Relaxed structures from a DFT study of these cases:
- HfCl4 adsorbed on a full inhibitor layer of hexanethiol (bound by HexSH + OH* → C6H13S* + H2O; 4.2 per nm²) on amorphous HfO2 with 6.7 OH per nm²
- the reaction [C6H13S]* + HfCl4 → Cl* + [C6H13S]HfCl3 at a full inhibitor layer of hexanethiol (bound by HexSH + OH* → C6H13S* + H2O; 4.2 per nm²) on amorphous HfO2 with 6.7 OH per nm²
- the reaction O-H* + HfCl4 → O-HfCl3* + HCl at a full inhibitor layer of hexanethiol (bound by HexSH + OH* → C6H13S* + H2O; 4.2 per nm²) on amorphous HfO2 with 6.7 OH per nm²
- HfCl4 adsorbed on a full inhibitor layer of hexanethiol (bound by HexSH + OH* → C6H13S* + H2O; 4.2 per nm²), less one molecule per cell, on amorphous HfO2 with 6.7 OH per nm²
- the reaction O-H* + HfCl4 → O-HfCl3* + HCl at a full inhibitor layer of hexanethiol (bound by HexSH + OH* → C6H13S* + H2O; 4.2 per nm²), less one molecule per cell, on amorphous HfO2 with 6.7 OH per nm²
- the reaction HfCl4 → HfCl3* + Cl* at a full inhibitor layer of hexanethiol (bound by HexSH + OH* → C6H13S* + H2O; 4.2 per nm²), less one molecule per cell, on amorphous HfO2 with 6.7 OH per nm²
- the reaction [C6H13S]* + HfCl4 → Cl* + [C6H13S]HfCl3 at a full inhibitor layer of hexanethiol (bound by HexSH + OH* → C6H13S* + H2O; 4.2 per nm²), less one molecule per cell, on amorphous HfO2 with 6.7 OH per nm²

They can include metastable forms and reference structures, such as a clean host or a free molecule. Learned potentials proposed many of the starting structures, and made any amorphous part.

A slab (C30Cl4H74Hf29O58S5), relaxed in r2SCAN+rVV10 with the first 49 atoms held:
200
Lattice="11.0452 0 0 -0.3012 10.8186 0 0 0 35" pbc="T T F"
H 3.936 6.808 6
O 4.147 7.473 6.655
H 0.503 1.544 7.021
H 2.618 3.776 7.005
O 1.034 0.885 7.479
O 1.971 3.436 7.627
H 6.892 8.544 7.691
O 1.544 9.102 7.869
O 9.528 8.735 8.066
Hf 3.057 7.979 8.209
H 4.377 10.627 8.22
O 2.018 6.307 8.3
O 4.565 9.685 8.311
O 6.901 8.257 8.61
Hf -0.088 9.996 8.559
O 10.165 4.413 8.75
Hf 2.333 1.742 8.914
O 4.261 1.958 8.916
Hf 1.026 4.792 8.981
H 6.879 6.044 8.958
O 9.872 0.572 9.287
O 6.962 5.309 9.578
O 7.571 2.533 9.751
Hf 8.725 8.243 9.782
O 1.72 0.124 9.932
Hf 5.617 9.168 10.042
O 1.548 3.061 10.13
Hf 8.717 4.309 10.109
O 3.958 7.954 10.117
Hf 5.618 2.347 10.356
O 9.403 6.454 10.389
O 10.53 9.066 10.431
O 5.564 0.263 10.567
Hf 8.797 1.012 10.78
O 7.66 9.826 10.836
O 0.983 5.385 10.872
O 5.046 4.194 10.951
O 6.887 7.56 10.973
O 9.74 2.813 11.216
Hf 6.206 5.764 11.69
O 1.466 8.172 11.661
Hf 0.733 10.249 11.7
Hf -0.152 6.857 11.828
Hf 0.517 3.438 11.92
O 7.726 4.499 11.956
O 4.279 2.079 12.061
O 6.846 1.814 12.203
Hf 3.387 7.977 12.179
O 5.192 9.052 12.168
O 9.957 0.176 12.252
O 1.002 1.496 12.343
O 4.166 6.149 12.362
O 10.286 5.045 12.592
O 2.803 10.169 12.59
Hf 5.141 0.316 12.685
Hf 7.373 8.707 12.744
Hf 4.013 3.963 12.777
O 9.403 8.1 12.799
O 2.038 4.143 13.21
O 6.813 6.871 13.403
Hf 7.36 3.191 13.6
O 5.759 4.403 13.59
O 6.644 10.431 13.56
O 0.414 9.899 13.702
O 0.444 6.837 13.938
Hf 10.739 1.061 13.963
O -0.065 3.129 14.2
O 8.814 1.789 14.271
O 2.989 8.065 14.324
O 4.378 0.22 14.622
O 3.792 2.908 14.593
Hf 10.314 5.122 14.566
O 8.307 4.754 14.732
Hf 10.128 8.622 14.74
Hf 2.213 10.071 14.751
O 7.92 8.689 14.915
O 1.529 1.171 15.021
O 6.417 1.917 14.995
Hf 1.873 3.218 15.125
Hf 7.882 0.262 15.164
H 4.958 7.262 15.227
Hf 7.557 6.629 15.265
O 9.566 10.545 15.342
Hf 1.819 6.874 15.54
O 9.576 6.818 15.603
O 0.875 4.968 15.806
O 0.874 8.667 15.836
O 3.389 5.6 15.888
O 5.597 6.954 15.891
Hf 4.625 1.728 16.001
O 2.803 2.652 16.907
O 5.376 3.584 16.946
H 8.042 3.476 17.123
H 9.393 4.584 17.089
S 3.199 10.46 17.148
H 6.287 3.415 17.225
Hf 4.755 5.518 17.221
S 6.917 0.793 17.418
H 0.711 0.77 17.464
H 2.812 3.236 17.692
C 8.526 4.283 17.683
S 7.423 5.758 17.75
H 10.626 6.415 17.892
H 0.202 9.966 18.105
C 0.906 0.138 18.335
S 1.832 7.16 18.344
H 6.597 9.408 18.395
C 2.405 0.028 18.567
Cl 4.876 7.608 18.669
C 6.93 10.385 18.738
C 0.17 6.52 18.805
H 9.513 2.837 18.856
H 8.016 10.359 18.863
H 2.777 0.972 18.97
C 9.023 3.801 19.034
S 3.41 4.5 19.242
H 0.345 5.527 19.22
H 4.256 2.281 19.282
H 10.037 8.255 19.298
H 2.324 10.068 19.293
H 10.182 0.804 19.372
H 9.798 4.478 19.386
C 0.215 0.739 19.572
H 0.564 1.774 19.703
H 5.51 3.446 19.689
H 7.228 2.939 19.804
C 10.551 7.444 19.824
C 4.488 3.153 19.9
H 5.168 10.693 19.932
C 6.256 10.782 20.037
C 7.99 3.651 20.133
H 6.775 1.017 20.243
H 7.485 4.608 20.304
H 8.605 6.657 20.42
H 0.303 7.917 20.401
Hf 3.308 6.786 20.534
C 9.617 6.755 20.824
H -0.236 9.769 20.754
C 0.147 10.783 20.867
H 9.986 5.741 21.001
H 1.219 10.671 21.036
H 6.453 8.898 21.082
C 6.749 9.945 21.21
H 7.848 9.96 21.21
H 2.604 1.58 21.326
H 8.884 2.099 21.3
C 4.339 2.848 21.376
C 8.615 3.151 21.427
Cl 3.187 8.976 21.417
H 5.028 2.02 21.584
H 9.562 3.677 21.602
H 2.25 3.27 21.657
Cl 5.275 6.191 21.71
C 2.957 2.462 21.87
H 4.708 3.704 21.94
Cl 1.653 5.882 21.938
H 9.79 0.546 22.049
C 10.882 0.577 22.12
H 9.103 8.435 22.099
H 0.107 1.638 22.182
C 9.602 7.463 22.176
H 6.795 2.766 22.508
H 10.64 7.67 22.457
C 6.242 10.471 22.545
H 6.831 0.705 22.648
H 5.148 10.445 22.554
C 7.732 3.309 22.657
H 7.45 4.359 22.764
H 7.881 6.572 23.121
H 9.344 5.609 23.206
C 8.962 6.634 23.282
C 2.954 2.166 23.371
H 10.625 9.653 23.414
C -0.036 10.673 23.392
H 1.051 10.613 23.464
H 3.499 1.231 23.56
H 6.57 8.631 23.605
H 1.924 1.985 23.691
C 6.777 9.699 23.74
H 7.869 9.801 23.765
H 8.632 1.748 23.872
C 8.411 2.817 23.928
H 3.1 4.233 23.962
H 9.359 3.337 24.092
H 4.617 3.364 24.067
C 3.541 3.271 24.246
H 10.943 0.367 24.285
C 9.259 7.163 24.679
H 7.784 2.982 24.806
H 8.898 8.184 24.808
H 10.336 7.167 24.865
H 5.1 10.039 25.066
C 6.184 10.18 25.057
H 6.682 0.426 25.209
H 8.789 6.545 25.446
C 3.305 3.008 25.728
H 2.237 2.942 25.947
H 6.598 9.638 25.909
H 3.763 2.065 26.036
H 3.725 3.801 26.348

A slab (C24ClH61Hf28O58S4), relaxed in r2SCAN+rVV10 with the first 49 atoms held:
176
Lattice="11.0452 0 0 -0.3012 10.8186 0 0 0 35" pbc="T T F"
H 3.936 6.808 6
O 4.147 7.473 6.655
H 0.503 1.544 7.021
H 2.618 3.776 7.005
O 1.034 0.885 7.479
O 1.971 3.436 7.627
H 6.892 8.544 7.691
O 1.544 9.102 7.869
O 9.528 8.735 8.066
Hf 3.057 7.979 8.209
H 4.377 10.627 8.22
O 2.018 6.307 8.3
O 4.565 9.685 8.311
O 6.901 8.257 8.61
Hf -0.088 9.996 8.559
O 10.165 4.413 8.75
Hf 2.333 1.742 8.914
O 4.261 1.958 8.916
Hf 1.026 4.792 8.981
H 6.879 6.044 8.958
O 9.872 0.572 9.287
O 6.962 5.309 9.578
O 7.571 2.533 9.751
Hf 8.725 8.243 9.782
O 1.72 0.124 9.932
Hf 5.617 9.168 10.042
O 1.548 3.061 10.13
Hf 8.717 4.309 10.109
O 3.958 7.954 10.117
Hf 5.618 2.347 10.356
O 9.403 6.454 10.389
O 10.53 9.066 10.431
O 5.564 0.263 10.567
Hf 8.797 1.012 10.78
O 7.66 9.826 10.836
O 0.983 5.385 10.872
O 5.046 4.194 10.951
O 6.887 7.56 10.973
O 9.74 2.813 11.216
Hf 6.206 5.764 11.69
O 1.466 8.172 11.661
Hf 0.733 10.249 11.7
Hf -0.152 6.857 11.828
Hf 0.517 3.438 11.92
O 7.726 4.499 11.956
O 4.279 2.079 12.061
O 6.846 1.814 12.203
Hf 3.387 7.977 12.179
O 5.192 9.052 12.168
O 9.978 0.195 12.253
O 1.011 1.507 12.353
O 4.18 6.151 12.364
O 10.278 5.043 12.612
O 2.802 10.185 12.596
Hf 5.139 0.313 12.688
Hf 7.369 8.692 12.747
Hf 4.039 3.96 12.795
O 9.392 8.116 12.804
O 2.05 4.137 13.18
O 6.792 6.86 13.419
O 6.677 10.437 13.517
Hf 7.403 3.175 13.58
O 5.788 4.371 13.602
O 0.427 9.914 13.716
O 0.385 6.853 13.925
Hf 10.777 1.079 13.986
O -0.03 3.159 14.224
O 8.853 1.792 14.295
O 3.018 8.07 14.277
O 3.811 2.8 14.548
Hf 10.261 5.135 14.599
O 4.424 0.137 14.651
O 8.265 4.731 14.838
Hf 10.121 8.603 14.751
Hf 2.211 10.103 14.767
O 6.471 1.857 14.945
O 7.865 8.687 14.938
O 1.573 1.225 15.049
Hf 7.884 0.225 15.146
Hf 1.924 3.35 15.094
H 4.82 7.005 15.097
Hf 7.467 6.624 15.312
O 9.577 10.526 15.337
O 3.273 5.266 15.4
Hf 1.881 6.841 15.408
O 9.5 6.826 15.622
O 5.387 6.722 15.834
O 0.891 8.629 15.827
O 0.8 5.013 15.854
Hf 4.713 1.718 15.961
H 6.585 3.538 16.735
O 5.629 3.47 16.811
O 3.128 3.085 16.912
Hf 4.456 5.169 17
S 3.118 10.621 17.189
S 6.8 0.456 17.423
H 0.074 10.788 17.378
H 1.017 1.587 17.46
H 5.596 9.042 17.563
H 8.292 3.912 17.658
S 2.954 7.211 17.743
H 2.872 2.96 17.836
S 7.043 6.007 17.795
H 9.311 5.334 17.878
C 0.852 0.684 18.054
C 8.4 4.842 18.23
H 0.622 7.172 18.243
H 7.257 9.13 18.181
C 6.279 9.618 18.192
C 2.193 0.13 18.509
H 1.361 5.599 18.604
C 1.482 6.678 18.711
H 10.065 1.505 18.793
H 1.763 9.984 19.005
H 2.678 0.802 19.225
C 10.957 1.018 19.209
Cl 3.909 4.489 19.337
H 9.751 9.89 19.375
H 5.089 7.662 19.649
C 5.745 9.713 19.61
H 4.745 10.161 19.588
H 7.346 2.718 19.676
C 8.489 4.536 19.715
H 0.386 1.757 19.869
H 9.448 4.029 19.889
H 6.398 4.15 20.026
C 10.199 10.643 20.039
C 7.357 3.666 20.233
C 1.566 7.059 20.178
H 6.38 10.384 20.199
H 8.53 5.476 20.277
H 6.701 7.904 20.27
H 1.708 8.141 20.276
C 5.694 8.337 20.264
H 10.474 7.115 20.417
H 0.012 10.157 20.52
H 8.633 0.703 20.617
H 2.439 6.578 20.628
H 0.15 5.55 20.747
C 0.291 6.628 20.893
C 9.491 0.228 21.107
H 8.282 9.093 21.35
H 9.939 0.998 21.745
H 6.398 1.519 21.656
C 7.464 3.382 21.724
H 4.763 6.231 21.716
C 5.143 8.347 21.682
H 4.091 8.661 21.665
H 8.445 2.943 21.948
H 5.393 2.905 22.021
C 8.724 9.881 21.965
C 6.369 2.453 22.23
H 7.422 4.329 22.278
C 5.258 6.98 22.346
H 5.676 9.093 22.285
H 6.317 6.693 22.376
C 0.273 6.931 22.384
H 9.175 6.93 22.529
H 0.408 8.009 22.542
H 9.56 9.44 22.513
H 7.973 10.192 22.695
H 9.917 5.392 22.911
H 1.127 6.442 22.868
C 10.025 6.474 23.049
C 6.498 2.147 23.716
H 3.615 7.2 23.743
C 4.678 6.947 23.753
H 7.457 1.668 23.933
H 5.706 1.481 24.063
H 4.781 5.959 24.207
H 6.449 3.063 24.309
H 5.182 7.667 24.402
C 9.96 6.814 24.531
H 10.025 7.894 24.687
H 9.028 6.469 24.981
H 10.786 6.352 25.077

A molecule (C6Cl3H13HfS), relaxed in r2SCAN+rVV10:
24
C6Cl3H13HfS
C -1.086 -2.419 2.668
C -1.207 -1.857 1.259
C 0.048 -1.121 0.809
C -0.068 -0.546 -0.596
C 1.176 0.219 -1.019
C 1.115 0.811 -2.417
S -0.233 2.051 -2.696
H -1.995 -2.941 2.973
H -0.902 -1.622 3.392
H -0.257 -3.126 2.739
H -2.06 -1.171 1.205
H -1.423 -2.667 0.554
H 0.26 -0.307 1.513
H 0.907 -1.801 0.859
H -0.938 0.117 -0.645
H -0.255 -1.354 -1.313
H 2.044 -0.451 -0.992
H 1.396 1.005 -0.284
H 2.052 1.299 -2.685
H 0.912 0.033 -3.155
Hf 0.067 3.61 -0.933
Cl -0.777 2.745 1.047
Cl 2.336 4.007 -0.719
Cl -1.114 5.486 -1.564

A slab (C24Cl4H62Hf29O59S4), relaxed in r2SCAN+rVV10 with the first 49 atoms held:
182
Lattice="11.0452 0 0 -0.3012 10.8186 0 0 0 32.5" pbc="T T F"
H 3.936 6.808 6
O 4.147 7.473 6.655
H 0.503 1.544 7.021
H 2.618 3.776 7.005
O 1.034 0.885 7.479
O 1.971 3.436 7.627
H 6.892 8.544 7.691
O 1.544 9.102 7.87
O 9.528 8.735 8.066
Hf 3.057 7.979 8.209
H 4.377 10.627 8.22
O 2.018 6.307 8.3
O 4.565 9.685 8.312
O 6.901 8.257 8.61
Hf -0.088 9.996 8.559
O 10.165 4.413 8.75
Hf 2.333 1.742 8.914
O 4.261 1.958 8.916
Hf 1.026 4.792 8.981
H 6.879 6.044 8.958
O 9.872 0.572 9.287
O 6.962 5.309 9.578
O 7.571 2.533 9.751
Hf 8.725 8.243 9.782
O 1.72 0.124 9.932
Hf 5.617 9.168 10.042
O 1.548 3.061 10.13
Hf 8.717 4.309 10.109
O 3.958 7.954 10.117
Hf 5.618 2.347 10.356
O 9.403 6.454 10.389
O 10.53 9.066 10.431
O 5.564 0.263 10.567
Hf 8.797 1.012 10.78
O 7.66 9.826 10.836
O 0.983 5.385 10.872
O 5.046 4.194 10.951
O 6.887 7.56 10.973
O 9.74 2.813 11.216
Hf 6.206 5.764 11.69
O 1.466 8.172 11.661
Hf 0.733 10.249 11.7
Hf -0.152 6.857 11.828
Hf 0.517 3.438 11.92
O 7.726 4.499 11.956
O 4.279 2.079 12.061
O 6.846 1.814 12.203
Hf 3.387 7.977 12.179
O 5.192 9.052 12.168
O 9.987 0.197 12.256
O 1.004 1.516 12.364
O 4.162 6.141 12.364
O 2.822 10.207 12.58
Hf 5.158 0.311 12.678
O 10.3 5.033 12.656
Hf 7.386 8.713 12.746
Hf 3.983 3.932 12.765
O 9.423 8.128 12.814
O 2.015 4.065 13.218
O 6.842 6.892 13.416
O 5.761 4.369 13.522
O 6.685 10.458 13.532
Hf 7.427 3.186 13.575
O 0.449 9.923 13.713
Hf 10.806 1.085 14.004
O 0.415 6.812 13.956
O 8.867 1.787 14.238
O 2.998 8.11 14.227
O -0.021 3.171 14.36
O 4.47 0.21 14.639
O 3.854 2.838 14.583
H 5.416 5.446 14.598
O 8.228 4.829 14.693
Hf 10.228 5.127 14.662
Hf 2.278 10.13 14.728
Hf 10.152 8.618 14.76
O 7.881 8.739 14.934
O 1.661 1.186 15.025
O 6.518 1.939 14.995
Hf 7.928 0.236 15.154
Hf 1.934 3.286 15.195
Hf 7.465 6.696 15.343
O 9.609 10.544 15.347
O 3.063 5.165 15.407
O 5.525 5.961 15.447
Hf 1.918 6.942 15.419
O 9.502 6.86 15.609
O 0.938 8.677 15.825
Hf 4.792 1.743 15.996
O 0.697 5.108 16.156
O 3.258 3.007 16.946
Hf 4.314 5.196 16.94
O 5.611 3.575 17.038
O 3.24 7.092 17.029
H 6.573 3.659 17.057
S 3.245 10.39 17.182
S 6.876 0.702 17.406
H 3.528 7.922 17.437
Cl 8.979 4.341 17.475
Cl 0.54 2.45 17.567
H 2.768 2.725 17.731
H 0.926 10.805 17.675
S 6.338 6.837 17.798
Hf 0.199 4.852 18.207
C 1.731 10.312 18.219
H 1.488 9.252 18.263
Cl -0.105 7.187 18.488
H 5.77 9.579 18.568
C 6.376 10.438 18.86
S 2.734 5.143 19.07
H 8.317 6.734 19.107
H 7.37 10.088 19.144
C 7.288 6.44 19.312
H 7.281 5.356 19.444
H 3.719 2.976 19.529
C 2.168 0.063 19.615
H 5.088 0.857 19.574
H 2.522 1.098 19.57
H 0.094 0.601 19.761
C 6.015 0.425 19.97
C 3.193 3.717 20.136
H 6.66 1.266 20.249
H 2.618 10.316 20.178
C 0.825 0.026 20.341
H 6.747 8.224 20.356
H 0.156 9.811 20.369
H 2.264 3.279 20.504
Cl 10.749 4.195 20.459
C 6.745 7.148 20.539
H 5.698 6.865 20.696
H 5.001 4.607 20.892
H 9.527 6.875 20.879
H 4.751 9.556 20.895
C 5.376 10.406 21.198
C 4.083 4.157 21.29
H 9 8.431 21.488
H 6.29 9.977 21.626
H 1.332 1.59 21.732
H 3.126 6.03 21.737
C 9.006 7.355 21.711
C 0.89 0.585 21.755
H 4.101 0.917 21.816
H 9.919 1.307 21.818
H 4.392 3.25 21.823
C 7.571 6.849 21.791
H 7.578 5.768 21.98
H 0.7 7.036 22.006
C 4.952 0.392 22.27
C 3.415 5.115 22.265
C 10.57 0.669 22.426
H 9.809 10.492 22.433
H 1.262 10.787 22.364
H 2.482 4.67 22.633
H 5.622 1.169 22.657
H 7.075 7.308 22.655
H 0.275 8.624 22.652
C 0.215 7.549 22.842
H 5.264 5.876 23.045
C 9.811 7.099 22.978
H 3.418 9.628 23.023
H 9.782 6.026 23.201
C 4.323 5.471 23.434
C 4.14 10.352 23.419
H 0.79 7.338 23.745
C 10.648 1.211 23.845
H 3.388 7.362 23.825
H 9.337 7.605 23.827
H 4.967 9.761 23.831
H 0.033 2.216 23.854
H 4.591 4.561 23.985
H 2.968 0.957 24.13
H 9.663 1.268 24.311
C 3.708 6.482 24.393
C 3.792 0.356 24.524
H 0.233 0.575 24.473
H 2.8 6.058 24.835
H 4.514 1.04 24.976
H 5.572 7.356 25.068
H 3.091 10.54 25.317
C 4.671 6.907 25.494
H 4.985 6.05 26.095
H 4.22 7.639 26.166

A slab (C24Cl4H62Hf29O59S4), relaxed in r2SCAN+rVV10 with the first 49 atoms held:
182
Lattice="11.0452 0 0 -0.3012 10.8186 0 0 0 32.5" pbc="T T F"
H 3.936 6.808 6
O 4.147 7.473 6.655
H 0.503 1.544 7.021
H 2.618 3.776 7.005
O 1.034 0.885 7.479
O 1.971 3.436 7.627
H 6.892 8.544 7.691
O 1.544 9.102 7.87
O 9.528 8.735 8.066
Hf 3.057 7.979 8.209
H 4.377 10.627 8.22
O 2.018 6.307 8.3
O 4.565 9.685 8.312
O 6.901 8.257 8.61
Hf -0.088 9.996 8.559
O 10.165 4.413 8.75
Hf 2.333 1.742 8.914
O 4.261 1.958 8.916
Hf 1.026 4.792 8.981
H 6.879 6.044 8.958
O 9.872 0.572 9.287
O 6.962 5.309 9.578
O 7.571 2.533 9.751
Hf 8.725 8.243 9.782
O 1.72 0.124 9.932
Hf 5.617 9.168 10.042
O 1.548 3.061 10.13
Hf 8.717 4.309 10.109
O 3.958 7.954 10.117
Hf 5.618 2.347 10.356
O 9.403 6.454 10.389
O 10.53 9.066 10.431
O 5.564 0.263 10.567
Hf 8.797 1.012 10.78
O 7.66 9.826 10.836
O 0.983 5.385 10.872
O 5.046 4.194 10.951
O 6.887 7.56 10.973
O 9.74 2.813 11.216
Hf 6.206 5.764 11.69
O 1.466 8.172 11.661
Hf 0.733 10.249 11.7
Hf -0.152 6.857 11.828
Hf 0.517 3.438 11.92
O 7.726 4.499 11.956
O 4.279 2.079 12.061
O 6.846 1.814 12.203
Hf 3.387 7.977 12.179
O 5.192 9.052 12.168
O 9.98 0.194 12.258
O 0.997 1.511 12.362
O 4.188 6.156 12.412
O 2.818 10.196 12.585
Hf 5.164 0.318 12.679
O 10.302 5.036 12.665
Hf 7.389 8.718 12.739
Hf 4.013 3.934 12.792
O 9.421 8.123 12.809
O 2.027 4.06 13.207
O 6.843 6.887 13.395
O 6.69 10.457 13.526
Hf 7.412 3.197 13.571
O 5.777 4.357 13.552
O 0.442 9.914 13.71
Hf 10.8 1.08 14.003
O 0.401 6.817 13.97
O 8.869 1.787 14.245
O 2.991 8.091 14.238
O -0.016 3.171 14.353
O 4.471 0.186 14.641
O 3.85 2.802 14.564
H 4.946 6.337 14.571
O 8.223 4.831 14.696
Hf 10.228 5.121 14.673
Hf 2.265 10.127 14.73
Hf 10.139 8.611 14.757
O 7.881 8.722 14.921
O 1.658 1.178 15.018
O 6.52 1.91 14.981
Hf 7.927 0.242 15.152
Hf 1.946 3.278 15.17
Hf 7.448 6.675 15.308
O 9.604 10.536 15.345
O 3.087 5.183 15.362
O 5.366 6.362 15.446
Hf 1.889 6.945 15.44
O 9.491 6.856 15.616
O 0.931 8.692 15.837
Hf 4.8 1.726 15.983
O 0.725 5.1 16.15
O 3.267 2.995 16.909
O 5.629 3.631 16.912
Hf 4.32 5.232 16.901
H 6.592 3.692 16.958
O 3.15 7.063 17.102
S 3.291 10.386 17.176
S 6.909 0.733 17.423
Cl 9.039 4.287 17.42
H 3.438 7.913 17.472
Cl 0.553 2.417 17.559
H 2.747 2.73 17.679
S 6.394 6.718 17.777
H 1.037 10.113 17.921
Hf 0.231 4.821 18.203
C 1.936 10.504 18.404
Cl -0.048 7.156 18.515
H 5.815 9.572 18.534
H 2.075 0.739 18.603
C 6.452 10.405 18.835
S 2.793 5.034 19.067
H 7.45 10.022 19.06
H 8.317 6.485 19.16
H 3.558 2.731 19.326
C 7.274 6.202 19.292
H 7.236 5.113 19.363
H 2.372 8.697 19.493
H 5.197 0.762 19.708
C 2.22 9.762 19.698
C 6.16 0.337 20.019
C 3.241 3.52 20.012
H 3.149 10.14 20.137
H 0.946 1.195 20.281
H 6.804 1.182 20.283
H 0.158 9.523 20.25
Cl 10.758 4.166 20.448
H 6.729 7.942 20.405
H 2.338 3.183 20.52
H 5.222 4.229 20.453
C 6.669 6.858 20.52
H 9.534 1.14 20.613
H 5.603 6.611 20.575
C 1.072 9.929 20.697
H 5.083 9.364 20.917
C 4.373 3.796 20.994
C 1.144 0.552 21.146
H 9.394 6.74 21.079
H 9.258 10.27 21.133
C 5.64 10.255 21.23
H 4.714 2.824 21.37
C 9.667 0.483 21.476
H 2.065 0.93 21.608
H 1.28 9.309 21.576
H 6.607 9.897 21.604
H 3.686 5.667 21.828
C 7.378 6.444 21.809
H 4.256 0.557 21.945
H 7.426 5.349 21.866
C 8.782 7.023 21.941
H 8.719 8.119 21.929
C -0.018 0.724 22.122
H 8.854 0.682 22.179
C 3.988 4.674 22.179
C 5.175 0.118 22.355
H 0.008 1.744 22.52
H 1.929 4.085 22.467
H 0.48 6.83 22.487
H 6.774 6.771 22.663
H 5.761 0.956 22.754
H 4.877 4.822 22.801
H 0.116 0.052 22.978
C 2.871 4.074 23.027
H 3.98 9.118 23.052
H 3.095 3.018 23.233
H 9.561 5.484 23.216
C 9.5 6.578 23.208
C -0.147 7.17 23.316
H -0.184 8.262 23.277
C 4.497 9.983 23.482
H 5.409 9.593 23.948
H 2.979 0.174 24.087
H 2.501 5.871 24.141
H 8.905 6.862 24.084
H 0.342 6.886 24.249
C 2.661 4.807 24.345
H 0.561 4.322 24.549
C 3.61 10.636 24.534
H 3.575 4.744 24.946
H 4.407 0.678 24.989
C 1.482 4.25 25.131
H 3.35 9.937 25.331
H 1.638 3.195 25.371
H 1.329 4.786 26.069

A slab (C24H62Hf28O59S4), relaxed in r2SCAN+rVV10 with the first 49 atoms held:
177
Lattice="11.0452 0 0 -0.3012 10.8186 0 0 0 32.5" pbc="T T F"
H 3.936 6.808 6
O 4.147 7.473 6.655
H 0.503 1.544 7.021
H 2.618 3.776 7.005
O 1.034 0.885 7.479
O 1.971 3.436 7.627
H 6.892 8.544 7.691
O 1.544 9.102 7.869
O 9.528 8.735 8.066
Hf 3.057 7.979 8.209
H 4.377 10.627 8.22
O 2.018 6.307 8.3
O 4.565 9.685 8.312
O 6.901 8.257 8.61
Hf -0.088 9.996 8.559
O 10.165 4.413 8.75
Hf 2.333 1.742 8.914
O 4.261 1.958 8.916
Hf 1.026 4.792 8.981
H 6.879 6.044 8.958
O 9.872 0.572 9.287
O 6.962 5.309 9.578
O 7.571 2.533 9.751
Hf 8.725 8.243 9.782
O 1.72 0.124 9.932
Hf 5.617 9.168 10.042
O 1.548 3.061 10.13
Hf 8.717 4.309 10.109
O 3.958 7.954 10.117
Hf 5.618 2.347 10.356
O 9.403 6.454 10.389
O 10.53 9.066 10.431
O 5.564 0.263 10.567
Hf 8.797 1.012 10.78
O 7.66 9.826 10.836
O 0.983 5.385 10.872
O 5.046 4.194 10.951
O 6.887 7.56 10.973
O 9.74 2.813 11.216
Hf 6.206 5.764 11.69
O 1.466 8.172 11.661
Hf 0.733 10.249 11.7
Hf -0.152 6.857 11.828
Hf 0.517 3.438 11.92
O 7.726 4.499 11.956
O 4.279 2.079 12.061
O 6.846 1.814 12.203
Hf 3.387 7.977 12.179
O 5.192 9.052 12.168
O 9.982 0.192 12.254
O 1.016 1.501 12.365
O 4.196 6.159 12.388
O 10.278 5.042 12.616
O 2.808 10.19 12.592
Hf 5.144 0.315 12.684
Hf 7.383 8.703 12.74
Hf 4.037 3.957 12.801
O 9.405 8.124 12.808
O 2.045 4.116 13.159
O 6.845 6.856 13.393
O 6.679 10.442 13.523
Hf 7.407 3.177 13.579
O 5.792 4.367 13.594
O 0.436 9.906 13.724
O 0.383 6.853 13.93
Hf 10.788 1.073 13.998
O -0.034 3.154 14.228
O 8.852 1.779 14.289
O 2.981 8.078 14.255
O 3.806 2.783 14.542
O 4.433 0.153 14.647
Hf 10.258 5.137 14.606
Hf 2.233 10.087 14.749
H 4.86 6.767 14.792
Hf 10.133 8.599 14.762
O 8.261 4.727 14.863
O 7.876 8.694 14.927
O 6.473 1.88 14.968
O 1.566 1.207 15.095
Hf 1.919 3.357 15.093
Hf 7.893 0.224 15.151
O 3.222 5.226 15.304
Hf 7.47 6.634 15.294
Hf 1.873 6.836 15.432
O 9.583 10.523 15.352
O 5.373 6.644 15.606
O 9.506 6.828 15.636
O 0.786 5.009 15.861
O 0.913 8.62 15.862
Hf 4.708 1.728 15.963
H 6.54 3.636 16.674
O 5.586 3.575 16.79
O 3.097 3.047 16.906
Hf 4.393 5.265 16.932
O 2.99 6.909 17.223
S 3.126 10.535 17.207
S 6.807 0.597 17.423
H 1.188 0.509 17.575
H 2.788 3.075 17.822
S 6.727 6.381 17.768
H 3.031 7.668 17.816
H 5.656 9.226 17.938
C 1.993 0.181 18.238
H 8.836 5.587 18.547
H 1.028 8.982 18.488
C 6.256 9.95 18.49
H 7.236 9.504 18.676
H 2.304 1.031 18.848
H 7.548 4.424 18.905
C 7.816 5.485 18.924
H 4.913 2.727 18.998
C 1.244 9.847 19.124
H 10.202 10.338 19.271
S 3.726 4.824 19.354
H 4.927 0.027 19.546
C 4.39 3.172 19.846
H 2.068 9.566 19.792
C 5.571 10.346 19.784
C 0.005 10.194 19.949
H 3.529 2.539 20.082
H 4.736 8.385 20.11
H 0.498 1.513 20.217
H 10.458 5.798 20.189
H 6.49 0.257 20.316
C 7.674 6.052 20.329
H 7.85 7.133 20.29
H 8.941 1.603 20.527
H -0.244 9.332 20.579
H 6.637 5.921 20.652
C 5.3 9.14 20.673
C 0.474 0.608 20.837
H 6.228 3.772 20.778
H 8.445 10.694 20.813
H 6.249 8.661 20.942
C 5.329 3.209 21.044
H 5.652 2.176 21.229
H 8.66 4.334 21.207
H 1.814 6.033 21.196
C 10.063 5.98 21.195
H 1.447 0.558 21.344
C 9.017 0.821 21.289
C 8.649 5.426 21.325
H 10.017 7.072 21.308
H 3.585 9.972 21.67
C 10.418 0.76 21.885
C 4.54 9.501 21.941
H 0.143 4.35 22.033
H 8.267 1.028 22.056
H 2.629 3.286 22.131
H 4.485 4.829 22.189
C -0.002 5.421 22.217
C 1.337 6.143 22.173
H 3.759 7.526 22.241
C 4.724 3.768 22.326
H 8.29 5.616 22.343
H 1.204 7.211 22.37
H 10.608 1.666 22.47
H 5.101 10.258 22.504
H 10.176 10.74 22.589
H 3.625 1.941 22.664
C 3.472 3.023 22.781
C 4.269 8.295 22.831
H 2.032 5.755 22.921
H 5.481 3.717 23.116
H 5.225 7.855 23.14
H 10.606 5.504 23.218
H 2.47 9.058 23.768
H 0.955 3.055 24.045
C 3.439 8.642 24.058
C 3.099 3.309 24.23
H 3.041 4.392 24.385
H 1.816 1.578 24.477
C 1.784 2.66 24.638
H 3.25 7.765 24.68
H 3.945 9.388 24.677
H 3.906 2.955 24.881
H 1.553 2.835 25.69
